Relaxed crystal structures

BaTe3O7 (P21/c), relaxed in r2SCAN:
{"group": "P2_1/c", "cell": {"a": 10.303, "b": 5.29, "c": 15.704, "beta": 121.15}, "sites": [["Ba", "4e", 0.0803, 0.2404, 0.3949], ["Te", "4e", 0.2356, 0.2281, 0.2079], ["Te", "4e", 0.3129, 0.7399, 0.1066], ["Te", "4e", 0.4235, 0.6952, 0.9074], ["O", "4e", 0.063, 0.2145, 0.7118], ["O", "4e", 0.1585, 0.5236, 0.0961], ["O", "4e", 0.1585, 0.0285, 0.0886], ["O", "4e", 0.2441, 0.7293, 0.4725], ["O", "4e", 0.2569, 0.6279, 0.7692], ["O", "4e", 0.3959, 0.1456, 0.4343], ["O", "4e", 0.4198, 0.1156, 0.6202]]}

Bi3SbO7 (P-1), relaxed in r2SCAN:
{"group": "P-1", "cell": {"a": 6.643, "b": 7.032, "c": 7.62, "alpha": 73.5, "beta": 89.24, "gamma": 75.84}, "sites": [["Bi", "2i", 0.2611, 0.543, 0.3678], ["Bi", "2i", 0.2647, 0.4962, 0.8777], ["Bi", "2i", 0.4883, 0.009, 0.2557], ["Sb", "1a", 0, 0, 0], ["Sb", "1b", 0, 0, 0.5], ["O", "2i", 0.0942, 0.9279, 0.2687], ["O", "2i", 0.1118, 0.7026, 0.6189], ["O", "2i", 0.1141, 0.7017, 0.0355], ["O", "2i", 0.2738, 0.0576, 0.524], ["O", "2i", 0.2741, 0.0499, 0.9424], ["O", "2i", 0.4703, 0.3775, 0.1839], ["O", "2i", 0.4722, 0.3381, 0.6371]]}

PbTi3O7 (P21/m), relaxed in r2SCAN:
{"group": "P2_1/m", "cell": {"a": 6.608, "b": 3.805, "c": 10.756, "beta": 98.2}, "sites": [["Pb", "2e", 0.0043, 0.25, 0.1503], ["Ti", "2e", 0.2537, 0.25, 0.6553], ["Ti", "2e", 0.5516, 0.25, 0.8986], ["Ti", "2e", 0.6942, 0.25, 0.5653], ["O", "2e", 0.2505, 0.25, 0.8237], ["O", "2e", 0.3556, 0.25, 0.4788], ["O", "2e", 0.4739, 0.25, 0.0732], ["O", "2e", 0.566, 0.25, 0.7143], ["O", "2e", 0.7444, 0.25, 0.383], ["O", "2e", 0.8324, 0.25, 0.9443], ["O", "2e", 0.9552, 0.25, 0.6291]]}

La3SbO7 (Cmcm), relaxed in r2SCAN:
{"group": "Cmcm", "cell": {"a": 11.18, "b": 7.619, "c": 7.765}, "sites": [["La", "4a", 0, 0, 0], ["La", "8g", 0.2275, 0.2969, 0.25], ["Sb", "4b", 0, 0.5, 0], ["O", "4c", 0, 0.4241, 0.25], ["O", "8g", 0.1305, 0.0237, 0.25], ["O", "16h", 0.1243, 0.3167, 0.5346]]}
